Relaxed structures: Imma Zn2SnO4(001) [spinel (100)] on I-42d CdSnAs2(100)

2 cells of Zn2SnO4(001) on 1 of CdSnAs2(100), with [010] along [010]; the film is strained by +0.2% and −1.8% in the plane and +1.1% along its normal. The learned potential PET-MAD placed the film on the substrate, for up to three pairs of terminations. DFT then relaxed up to 6 Å on each side of the interface, with the rest of the substrate held and the rest of the film rigid, and the same atoms of each slab alone.

The interface (32 As, 16 Cd, 96 O, 40 Sn and 48 Zn atoms), relaxed in r2SCAN+rVV10:
232
Lattice="6.1211 0 0 0 11.989 0 0 0 64" pbc="T T F"
As 5.055 0.548 6.864
As 0.711 10.831 6.986
Sn 2.974 11.752 8.449
Sn 5.608 8.914 8.489
Cd 5.687 2.386 8.633
Cd 3.647 6.797 8.847
As 1.674 1.538 9.911
As 4.612 4.514 9.862
As 1.381 7.628 9.874
As 4.464 10.509 10.21
Sn 0.055 5.991 11.443
Cd 0.074 0.067 11.47
Sn 3.084 3.046 11.477
Cd 2.955 8.915 11.569
As 4.563 1.499 13.014
As 1.53 4.496 12.987
As 4.618 7.493 13.014
As 1.53 10.49 13.042
Sn 3.061 0 14.544
Cd 0 2.997 14.544
Cd 3.061 5.995 14.544
Sn 0 8.992 14.544
As 4.591 10.49 16.047
As 1.558 1.499 16.075
As 4.591 4.496 16.102
As 1.503 7.493 16.075
Cd 0 0 17.605
Sn 3.061 2.997 17.605
Sn 0 5.995 17.605
Cd 3.061 8.992 17.605
As 4.563 1.499 19.135
As 1.53 4.496 19.108
As 4.618 7.493 19.135
As 1.53 10.49 19.163
Sn 3.061 0 20.666
Cd 0 2.997 20.666
Cd 3.061 5.995 20.666
Sn 0 8.992 20.666
As 1.558 1.499 22.196
As 4.591 4.496 22.223
As 1.503 7.493 22.196
As 4.591 10.49 22.168
Cd 0 0 23.726
Sn 3.061 2.997 23.726
Sn 0 5.995 23.726
Cd 3.061 8.992 23.726
As 1.53 4.496 25.229
As 4.563 1.499 25.256
As 4.618 7.493 25.256
As 1.53 10.49 25.284
Sn 6.063 9.042 26.711
Sn 3.007 0.05 26.827
Cd 0.21 2.817 26.833
Cd 3.16 5.894 26.785
As 1.279 7.328 28.065
As 4.733 4.317 28.284
As 4.773 10.694 28.289
As 1.594 1.332 28.654
Cd 3.035 8.941 28.846
Sn 3.859 2.275 29.688
Sn 0.18 5.764 29.914
Cd 5.665 0.217 30.401
As 4.157 7.185 30.434
As 2.848 5.253 31.071
Zn 4 2.744 32.199
Zn 4.104 8.42 32.39
O 5.719 11.644 32.569
O 2.414 11.604 32.825
O 2.531 5.599 32.862
O 5.812 5.627 32.939
Zn 1.059 0.997 33.033
Zn 1.042 10.259 33.022
Zn 0.923 4.173 33.132
Zn 0.987 7.046 33.118
O 5.684 2.597 33.162
O 2.317 2.666 33.19
O 2.372 8.569 33.189
O 5.798 8.705 33.213
Zn 4.085 11.618 33.735
Zn 4.223 5.608 34.014
O 0.991 1.179 35.196
O 4.054 1.185 35.168
Sn 2.521 2.59 35.227
Sn 5.585 2.575 35.214
O 0.991 4.006 35.247
O 4.06 4.004 35.215
O 1.027 7.216 35.245
O 4.095 7.235 35.194
Sn 2.55 8.647 35.23
O 4.088 10.04 35.172
O 1.03 10.055 35.231
Sn 5.63 8.658 35.251
Zn 1.012 5.609 36.453
Zn 1.02 11.618 36.457
O 2.644 2.593 37.257
O 5.496 2.592 37.254
O 2.656 8.611 37.262
O 5.499 8.613 37.275
Zn 4.076 1.096 37.388
Zn 4.076 4.095 37.402
Zn 4.075 7.104 37.396
Zn 4.073 10.114 37.401
O 2.65 5.603 37.541
O 5.498 5.605 37.542
O 2.65 11.602 37.546
O 5.505 11.598 37.544
Zn 1.014 2.61 38.355
Zn 1.014 8.605 38.355
O 1.016 1.025 39.596
O 4.078 1.026 39.571
O 1.014 4.193 39.595
O 4.073 4.193 39.572
Sn 2.545 5.608 39.583
Sn 5.605 5.606 39.583
O 1.016 7.02 39.596
O 4.078 7.02 39.571
O 1.014 10.188 39.595
O 4.073 10.188 39.572
Sn 2.545 11.602 39.583
Sn 5.605 11.601 39.583
Zn 4.076 2.61 40.812
Zn 4.076 8.605 40.812
O 2.445 5.607 41.628
O 5.705 5.605 41.627
O 2.445 11.601 41.628
O 5.705 11.6 41.627
Zn 1.014 1.109 41.774
Zn 1.015 4.107 41.771
Zn 1.014 7.104 41.774
Zn 1.015 10.101 41.771
O 2.446 2.607 41.915
O 5.704 2.606 41.916
O 2.446 8.602 41.915
O 5.704 8.601 41.916
Zn 4.075 5.607 42.733
Zn 4.075 11.602 42.733
O 1.012 1.196 43.95
O 1.017 4.023 43.949
O 1.012 7.19 43.95
O 1.017 10.017 43.949
O 4.075 1.196 43.972
Sn 2.545 2.609 43.961
Sn 5.606 2.611 43.96
O 4.076 4.022 43.974
O 4.075 7.191 43.972
Sn 2.545 8.604 43.961
Sn 5.606 8.605 43.96
O 4.076 10.017 43.974
Zn 1.016 5.607 45.189
Zn 1.016 11.602 45.189
O 2.644 2.608 46.005
O 5.506 2.61 46.005
O 2.644 8.602 46.005
O 5.506 8.604 46.005
Zn 4.076 1.109 46.149
Zn 4.076 7.104 46.149
Zn 4.075 4.107 46.152
Zn 4.075 10.101 46.152
O 2.643 5.604 46.294
O 5.506 5.605 46.293
O 2.643 11.598 46.294
O 5.506 11.599 46.293
Zn 1.014 2.61 47.11
Zn 1.014 8.605 47.11
O 4.078 1.026 48.326
O 4.073 4.193 48.327
Sn 2.545 5.608 48.338
Sn 5.605 5.606 48.338
O 4.078 7.02 48.326
O 4.073 10.188 48.327
Sn 2.545 11.602 48.338
Sn 5.605 11.601 48.338
O 1.016 1.025 48.352
O 1.014 4.193 48.35
O 1.016 7.02 48.352
O 1.014 10.188 48.35
Zn 4.076 2.61 49.567
Zn 4.076 8.605 49.567
O 2.445 5.607 50.383
O 5.705 5.605 50.383
O 2.445 11.601 50.383
O 5.705 11.6 50.383
Zn 1.014 1.109 50.53
Zn 1.015 4.107 50.526
Zn 1.014 7.104 50.53
Zn 1.015 10.101 50.526
O 2.446 2.607 50.671
O 5.704 2.606 50.671
O 2.446 8.602 50.671
O 5.704 8.601 50.671
Zn 4.075 5.607 51.488
Zn 4.075 11.602 51.488
O 1.014 1.204 52.669
O 4.075 1.202 52.73
Sn 2.546 2.608 52.716
Sn 5.606 2.61 52.717
O 1.017 4.014 52.667
O 4.076 4.014 52.729
O 1.014 7.198 52.669
O 4.075 7.197 52.73
Sn 2.546 8.602 52.716
Sn 5.606 8.604 52.717
O 1.017 10.009 52.667
O 4.076 10.009 52.729
Zn 1.016 5.606 53.86
Zn 1.016 11.601 53.86
O 2.62 2.607 54.774
O 5.528 2.609 54.775
O 2.62 8.602 54.774
O 5.528 8.604 54.775
Zn 4.075 1.139 54.913
Zn 4.074 4.079 54.915
O 2.644 5.606 54.92
O 5.505 5.605 54.918
Zn 4.075 7.133 54.913
Zn 4.074 10.073 54.915
O 2.644 11.6 54.92
O 5.505 11.6 54.918
Zn 1.014 2.609 55.964
Zn 1.014 8.604 55.964
Sn 2.541 5.608 56.928
Sn 5.611 5.606 56.927
Sn 2.541 11.602 56.928
Sn 5.611 11.601 56.927
O 4.078 0.943 57.081
O 4.076 4.277 57.08
O 4.078 6.938 57.081
O 4.076 10.271 57.08
O 1.015 0.963 57.154
O 1.015 4.257 57.152
O 1.015 6.957 57.154
O 1.015 10.252 57.152

The strained slab of Imma Zn2SnO4(001) [spinel (100)] alone (96 O, 24 Sn and 48 Zn atoms), relaxed in r2SCAN+rVV10:
168
Lattice="6.1211 0 0 0 11.989 0 0 0 38.4" pbc="T T F"
Zn 4.19 3.44 6.932
O 5.265 5.003 6.943
Zn 4.2 9.441 6.938
O 5.269 11.009 6.944
O 2.257 5.672 7.131
O 2.255 11.67 7.127
Zn 1.132 1.138 7.243
Zn 1.149 7.14 7.242
O 2.473 2.755 7.417
Zn 0.926 4.305 7.371
O 5.805 8.358 7.449
O 2.486 8.749 7.418
Zn 0.931 10.296 7.373
O 5.786 2.349 7.451
Zn 3.945 5.799 8.098
Zn 3.945 11.811 8.083
O 1.063 1.17 9.507
O 4.052 1.171 9.491
Sn 5.631 2.528 9.509
Sn 2.544 2.621 9.5
O 0.988 3.994 9.492
O 4.108 3.952 9.469
O 1.07 7.164 9.507
O 4.061 7.165 9.489
Sn 5.639 8.522 9.51
Sn 2.552 8.616 9.502
O 4.117 9.944 9.47
O 0.996 9.988 9.495
Zn 1.029 5.578 10.73
Zn 1.029 11.573 10.73
O 5.512 2.548 11.543
O 2.657 2.587 11.539
O 5.515 8.541 11.543
O 2.66 8.581 11.54
Zn 4.068 1.074 11.687
Zn 4.102 4.072 11.658
Zn 4.071 7.068 11.687
Zn 4.105 10.067 11.657
O 2.662 5.564 11.821
O 5.516 5.564 11.821
O 2.663 11.558 11.822
O 5.516 11.559 11.821
Zn 1.028 2.557 12.633
Zn 1.028 8.552 12.633
O 4.092 0.973 13.849
O 4.087 4.14 13.85
O 4.092 6.967 13.849
O 4.087 10.135 13.85
O 1.03 0.972 13.874
O 1.028 4.141 13.873
Sn 2.559 5.555 13.86
Sn 5.619 5.553 13.861
O 1.03 6.967 13.874
O 1.028 10.135 13.873
Sn 2.559 11.55 13.86
Sn 5.619 11.548 13.861
Zn 4.09 2.557 15.089
Zn 4.09 8.552 15.089
O 2.459 5.554 15.905
O 5.718 5.552 15.905
O 2.459 11.549 15.905
O 5.718 11.547 15.905
Zn 1.029 4.054 16.049
Zn 1.029 10.048 16.049
Zn 1.028 1.056 16.052
Zn 1.028 7.051 16.052
O 2.46 2.555 16.193
O 5.718 2.554 16.194
O 2.46 8.549 16.193
O 5.718 8.548 16.194
Zn 4.088 5.555 17.011
Zn 4.088 11.549 17.011
O 1.026 1.143 18.227
Sn 2.559 2.556 18.238
Sn 5.62 2.558 18.238
O 1.031 3.97 18.226
O 1.026 7.137 18.227
Sn 2.559 8.551 18.238
Sn 5.62 8.552 18.238
O 1.031 9.964 18.226
O 4.088 1.143 18.25
O 4.09 3.969 18.252
O 4.088 7.138 18.25
O 4.09 9.964 18.252
Zn 1.029 5.554 19.467
Zn 1.029 11.549 19.467
O 2.658 2.555 20.283
O 5.519 2.557 20.283
O 2.658 8.549 20.283
O 5.519 8.551 20.283
Zn 4.089 1.056 20.427
Zn 4.088 4.054 20.43
Zn 4.089 7.051 20.427
Zn 4.088 10.048 20.43
O 2.657 5.551 20.572
O 5.52 5.552 20.571
O 2.657 11.545 20.572
O 5.52 11.546 20.571
Zn 1.028 2.557 21.388
Zn 1.028 8.552 21.388
O 1.03 0.972 22.63
O 4.092 0.973 22.604
O 1.028 4.141 22.628
O 4.087 4.14 22.605
Sn 2.559 5.555 22.616
Sn 5.619 5.553 22.616
O 1.03 6.967 22.63
O 4.092 6.967 22.604
O 1.028 10.135 22.628
O 4.087 10.135 22.605
Sn 2.559 11.55 22.616
Sn 5.619 11.548 22.616
Zn 4.09 2.557 23.845
Zn 4.09 8.552 23.845
O 2.459 5.554 24.661
O 5.718 5.552 24.661
O 2.459 11.549 24.661
O 5.718 11.547 24.661
Zn 1.028 1.056 24.808
Zn 1.029 4.054 24.804
Zn 1.028 7.051 24.808
Zn 1.029 10.048 24.804
O 2.46 2.555 24.948
O 5.718 2.554 24.949
O 2.46 8.549 24.948
O 5.718 8.548 24.949
Zn 4.088 5.555 25.766
Zn 4.088 11.549 25.766
O 1.028 1.151 26.947
O 1.031 3.961 26.945
O 1.028 7.145 26.947
O 1.031 9.956 26.945
O 4.089 1.15 27.008
Sn 2.559 2.555 26.994
Sn 5.62 2.557 26.995
O 4.09 3.961 27.007
O 4.089 7.144 27.008
Sn 2.559 8.55 26.994
Sn 5.62 8.551 26.995
O 4.09 9.956 27.007
Zn 1.029 5.553 28.138
Zn 1.029 11.548 28.138
O 2.634 2.554 29.052
O 5.542 2.557 29.053
O 2.634 8.549 29.052
O 5.542 8.551 29.053
Zn 4.089 1.086 29.191
Zn 4.088 4.026 29.193
O 2.658 5.553 29.198
O 5.519 5.553 29.196
Zn 4.089 7.08 29.191
Zn 4.088 10.02 29.193
O 2.658 11.547 29.198
O 5.519 11.547 29.196
Zn 1.028 2.556 30.241
Zn 1.028 8.551 30.241
Sn 2.555 5.555 31.206
Sn 5.625 5.553 31.205
Sn 2.555 11.549 31.206
Sn 5.625 11.548 31.205
O 1.028 0.91 31.431
O 4.091 0.89 31.358
O 1.028 4.204 31.429
O 4.09 4.224 31.358
O 1.028 6.904 31.431
O 4.091 6.885 31.358
O 1.028 10.199 31.429
O 4.09 10.219 31.358

The strained slab of Imma Zn2SnO4(001) [spinel (100)] alone (96 O, 24 Sn and 48 Zn atoms), relaxed in r2SCAN+rVV10:
168
Lattice="6.1211 0 0 0 11.989 0 0 0 38.4" pbc="T T F"
O 1.902 0.905 6.955
O 4.963 0.885 7.012
O 1.902 4.199 6.955
O 4.963 4.22 7.012
O 1.902 6.9 6.954
O 4.963 6.878 7.012
O 1.902 10.194 6.954
O 4.963 10.213 7.012
Sn 0.377 5.549 7.166
Sn 3.427 5.549 7.166
Sn 0.377 11.543 7.166
Sn 3.427 11.543 7.166
Zn 1.902 2.552 8.153
Zn 1.902 8.547 8.153
Zn 4.962 1.082 9.194
Zn 4.962 4.021 9.194
O 0.277 5.549 9.171
O 3.527 5.549 9.17
Zn 4.962 7.077 9.194
Zn 4.962 10.016 9.194
O 0.277 11.543 9.171
O 3.527 11.543 9.17
O 0.295 2.552 9.332
O 3.508 2.552 9.332
O 0.295 8.546 9.332
O 3.508 8.546 9.332
Zn 1.902 5.549 10.253
Zn 1.902 11.544 10.253
O 4.962 1.147 11.37
O 1.902 1.151 11.427
Sn 0.371 2.552 11.388
Sn 3.433 2.553 11.388
O 1.902 3.953 11.427
O 4.963 3.958 11.37
O 1.902 7.146 11.427
O 4.962 7.141 11.37
Sn 0.371 8.547 11.388
Sn 3.433 8.547 11.388
O 1.902 9.947 11.427
O 4.963 9.952 11.37
Zn 4.963 5.55 12.613
Zn 4.963 11.545 12.613
O 0.471 2.551 13.429
O 3.332 2.553 13.429
O 0.471 8.545 13.429
O 3.332 8.547 13.429
Zn 1.902 1.052 13.572
Zn 1.901 4.05 13.575
Zn 1.902 7.047 13.572
Zn 1.901 10.044 13.575
O 0.47 5.547 13.717
O 3.333 5.548 13.716
O 0.47 11.541 13.717
O 3.333 11.542 13.716
Zn 4.962 2.553 14.534
Zn 4.962 8.548 14.534
O 1.905 0.969 15.75
O 1.905 6.963 15.75
O 4.963 0.968 15.775
O 1.899 4.136 15.751
O 4.962 4.136 15.774
Sn 3.432 5.549 15.762
Sn 0.372 5.551 15.761
O 4.963 6.963 15.775
O 1.899 10.13 15.751
O 4.962 10.131 15.774
Sn 0.372 11.545 15.761
Sn 3.432 11.544 15.762
Zn 1.903 2.553 16.99
Zn 1.903 8.548 16.99
O 0.272 5.55 17.806
O 3.531 5.548 17.806
O 0.272 11.544 17.806
O 3.531 11.543 17.806
Zn 4.963 4.05 17.95
Zn 4.963 10.044 17.95
Zn 4.962 1.052 17.953
Zn 4.962 7.047 17.953
O 3.531 2.549 18.095
O 0.272 2.55 18.094
O 0.272 8.545 18.094
O 3.531 8.544 18.095
Zn 1.901 5.551 18.912
Zn 1.901 11.545 18.912
O 4.96 1.139 20.128
Sn 0.371 2.552 20.139
Sn 3.432 2.554 20.139
O 4.965 3.966 20.127
O 4.96 7.133 20.128
Sn 0.371 8.546 20.139
Sn 3.432 8.548 20.139
O 4.965 9.96 20.127
O 1.901 1.139 20.151
O 1.903 3.965 20.153
O 1.901 7.134 20.151
O 1.903 9.96 20.153
Zn 4.963 5.55 21.368
Zn 4.963 11.545 21.368
O 0.471 2.551 22.184
O 3.332 2.553 22.184
O 0.471 8.545 22.184
O 3.332 8.547 22.184
Zn 1.902 1.052 22.328
Zn 1.901 4.05 22.331
Zn 1.902 7.047 22.328
Zn 1.901 10.044 22.331
O 0.47 5.547 22.472
O 3.333 5.548 22.472
O 0.47 11.541 22.472
O 3.333 11.542 22.472
Zn 4.962 2.553 23.289
Zn 4.962 8.548 23.289
O 1.905 0.969 24.505
O 4.963 0.968 24.531
O 1.899 4.136 24.506
O 4.962 4.136 24.529
Sn 3.432 5.549 24.517
Sn 0.372 5.551 24.517
O 1.905 6.963 24.505
O 4.963 6.963 24.531
O 1.899 10.13 24.506
O 4.962 10.131 24.529
Sn 0.372 11.545 24.517
Sn 3.432 11.544 24.517
Zn 1.903 2.553 25.746
Zn 1.903 8.548 25.746
O 0.272 5.55 26.562
O 3.531 5.548 26.562
O 0.272 11.544 26.562
O 3.531 11.543 26.562
Zn 4.962 1.052 26.708
Zn 4.963 4.05 26.705
Zn 4.962 7.047 26.708
Zn 4.963 10.044 26.705
O 0.264 2.551 26.82
O 3.539 2.551 26.822
O 0.264 8.546 26.82
O 3.539 8.546 26.822
Zn 1.902 5.548 27.651
Zn 1.902 11.543 27.651
O 1.902 1.149 28.865
O 4.962 1.175 28.923
Sn 0.39 2.551 28.858
Sn 3.415 2.552 28.86
O 4.964 3.927 28.922
O 1.903 3.952 28.866
O 1.902 7.144 28.865
O 4.962 7.17 28.923
Sn 0.39 8.545 28.858
Sn 3.415 8.546 28.86
O 1.903 9.947 28.866
O 4.964 9.921 28.922
Zn 4.964 5.545 30.286
Zn 4.964 11.539 30.286
Zn 1.9 0.867 31.047
O 0.582 2.549 30.977
O 3.223 2.549 30.978
Zn 1.9 6.861 31.047
O 0.582 8.543 30.977
O 3.223 8.543 30.978
Zn 1.902 4.23 31.052
Zn 1.902 10.224 31.052
O 0.482 5.546 31.213
O 3.32 5.548 31.209
O 0.482 11.54 31.213
O 3.32 11.543 31.209
Zn 4.963 2.535 31.455
Zn 4.963 8.53 31.455
